Relaxed structures from a DFT study of TaCl5 adsorbed on amorphous Al2O3 with 7.2 F per nm²

They can include metastable forms and reference structures, such as a clean host or a free molecule. Learned potentials proposed many of the starting structures, and made any amorphous part.

A slab (Al36Cl5F8H6O53Ta), relaxed in r2SCAN+rVV10 with the first 52 atoms held:
109
Lattice="10.3634 0 0 -0.0736 10.699 0 0 0 32" pbc="T T F"
H 0.559 4.656 5
H 9.607 0.713 5.199
H 5.632 10.403 5.731
O 0.467 5.129 5.829
O 9.748 10.666 5.761
H 9.216 6.821 6.071
O 5.081 10.394 6.52
H 5.85 3.325 6.611
H 1.074 0.032 6.696
O 8.667 6.339 6.703
O 9.895 2.857 6.856
O 7.309 9.059 6.923
O 7.394 1.112 7.008
O 5.21 2.731 7.013
O 2.407 3.369 7.13
Al 9.449 4.684 7.081
Al 1.776 5.05 7.104
O 2.843 6.349 7.106
Al 8.641 10.293 7.097
O 1.708 0.529 7.281
Al 1.059 2.227 7.485
Al 5.694 1.061 7.626
O 7.882 4.029 7.639
O 9.609 8.793 7.656
Al 8.473 2.212 7.85
Al 5.698 9.097 7.78
Al 8.071 7.673 7.858
O 3.776 9.044 8.201
Al 3.864 3.176 8.336
O 0.419 4.942 8.326
O 9.387 0.712 8.424
Al 3.141 7.388 8.432
O 4.031 1.361 8.509
O 6.329 7.542 8.528
Al 2.936 10.63 8.5
O 5.972 10.427 8.972
Al 6.879 4.149 9.114
O 0.801 2.328 9.245
O 5.134 4.168 9.174
Al 10.305 8.272 9.16
O 1.593 7.613 9.329
O 9.011 7.104 9.36
O 7.605 2.534 9.503
O 2.728 4.054 9.619
Al 0.226 0.58 9.739
O 4.096 6.629 9.674
Al 0.954 4.024 9.782
O 1.936 10.629 9.955
O 7.274 5.504 10.122
Al 5.875 6.843 10.183
O 9.971 9.604 10.252
Al 4.009 4.947 10.604
Al 8.869 5.949 10.698
Al 5.944 10.059 10.661
O 10.057 4.625 10.864
Al 1.983 7.275 11.048
Al 8.166 1.825 11.052
O 6.345 8.358 11.208
O 9.859 1.243 11.295
O 7.099 0.48 11.501
O 2.459 5.656 11.502
O 5.21 5.714 11.645
Al 2.685 10.415 11.64
O 4.519 10.566 11.592
O 0.322 7.508 11.686
Al 10.078 9.219 11.931
O 2.807 8.547 11.976
O 8.114 3.186 12.148
O 2.491 1.489 12.151
O 5.392 2.478 12.341
O 8.617 5.944 12.493
O 0.973 10.25 12.561
Al 0.77 1.315 12.661
F 0.481 3.059 12.734
Al 9.556 4.297 12.712
Al 5.786 0.704 12.849
O 8.789 8.579 12.917
Al 3.747 2.378 12.999
Al 7.004 8.46 12.956
Al 2.253 5.256 13.237
Al 6.8 3.135 13.346
Al 9.946 6.981 13.329
O 3.327 3.955 13.435
Al 5.09 5.88 13.389
O 0.543 5.444 13.476
Al 2.751 8.166 13.735
O 6.292 9.869 13.744
O 6.439 7.033 13.84
O 3.442 6.538 13.853
F 4.306 1.054 14.014
O 6.157 4.616 14.038
F 1.038 7.915 14.141
O 6.893 1.583 14.162
O 8.684 4.155 14.326
Al 7.595 5.691 14.396
F 3.399 9.362 14.637
F 8.962 6.811 14.826
Cl 0.973 1.529 14.954
Al 6.901 0.15 15.154
Cl 8.816 10.085 15.675
Al 9.035 4.042 16.042
F 7.658 5.179 16.234
F 6.044 0.158 16.551
O 8.966 2.399 16.635
F 0.023 4.808 16.586
Ta 10.058 1.06 17.312
Cl 1.134 9.982 17.334
Cl 1.106 2.434 18.41
Cl 8.731 0.378 18.992

A slab (Al36Cl5F8H6O53Ta), relaxed in r2SCAN+rVV10 with the first 52 atoms held:
109
Lattice="10.3634 0 0 -0.0736 10.699 0 0 0 32" pbc="T T F"
H 0.559 4.656 5
H 9.607 0.713 5.199
H 5.632 10.403 5.731
O 0.467 5.129 5.829
O 9.748 10.666 5.761
H 9.216 6.821 6.071
O 5.081 10.394 6.52
H 5.85 3.325 6.611
H 1.074 0.032 6.696
O 8.667 6.339 6.703
O 9.895 2.857 6.856
O 7.309 9.059 6.923
O 7.394 1.112 7.008
O 5.21 2.731 7.013
O 2.407 3.369 7.13
Al 9.449 4.684 7.081
Al 1.776 5.05 7.104
O 2.843 6.349 7.106
Al 8.641 10.293 7.097
O 1.708 0.529 7.281
Al 1.059 2.227 7.485
Al 5.694 1.061 7.626
O 7.882 4.029 7.639
O 9.609 8.793 7.656
Al 8.473 2.212 7.85
Al 5.698 9.097 7.78
Al 8.071 7.673 7.858
O 3.776 9.044 8.201
Al 3.864 3.176 8.336
O 0.419 4.942 8.326
O 9.387 0.712 8.424
Al 3.141 7.388 8.432
O 4.031 1.361 8.509
O 6.329 7.542 8.528
Al 2.936 10.63 8.5
O 5.972 10.427 8.972
Al 6.879 4.149 9.114
O 0.801 2.328 9.245
O 5.134 4.168 9.174
Al 10.305 8.272 9.16
O 1.593 7.613 9.329
O 9.011 7.104 9.36
O 7.605 2.534 9.503
O 2.728 4.054 9.619
Al 0.226 0.58 9.739
O 4.096 6.629 9.674
Al 0.954 4.024 9.782
O 1.936 10.629 9.955
O 7.274 5.504 10.122
Al 5.875 6.843 10.183
O 9.971 9.604 10.252
Al 4.009 4.947 10.604
Al 8.877 5.944 10.696
Al 5.902 10.088 10.684
O 10.064 4.601 10.875
Al 8.136 1.845 11.039
Al 1.987 7.245 11.043
O 9.811 1.261 11.241
O 6.349 8.365 11.207
O 7.026 0.557 11.475
O 2.478 5.633 11.521
O 5.214 5.712 11.647
O 0.309 7.45 11.656
Al 2.603 10.427 11.694
O 4.469 10.546 11.663
Al 10.081 9.141 11.905
O 2.767 8.535 11.98
O 8.053 3.24 12.103
O 2.309 1.427 12.349
O 5.241 2.466 12.324
O 8.628 5.94 12.49
O 0.893 10.191 12.601
Al 9.538 4.312 12.688
Al 0.458 1.209 12.765
Al 5.739 0.691 12.934
F 0.395 3.002 12.927
Al 7.058 8.417 12.94
O 8.844 8.553 12.975
Al 3.63 2.328 13.072
Al 6.66 3.157 13.205
Al 2.268 5.232 13.262
Al 9.958 6.95 13.347
Al 5.143 5.921 13.392
O 0.557 5.431 13.461
O 3.246 3.894 13.552
O 6.613 9.95 13.645
Al 2.765 8.135 13.724
O 3.475 6.521 13.849
O 6.487 7.028 13.847
O 6.177 4.618 14.007
F 4.292 1.027 14.075
O 9.509 1.177 14.11
O 6.869 1.663 14.089
F 1.062 7.874 14.149
O 8.748 4.111 14.363
Al 7.915 0.309 14.494
Al 7.637 5.613 14.485
F 3.423 9.331 14.623
F 9.008 6.741 14.854
Al 9.499 2.704 15.116
F 0.676 2.915 15.674
F 8.087 10.38 16
F 8.392 2.49 16.453
Cl 7.17 5.549 16.75
Cl 5.479 2.737 16.86
Ta 7.32 3.327 18.1
Cl 9.421 4.112 18.622
Cl 7.545 1.331 19.118
Cl 6.22 4.386 19.756
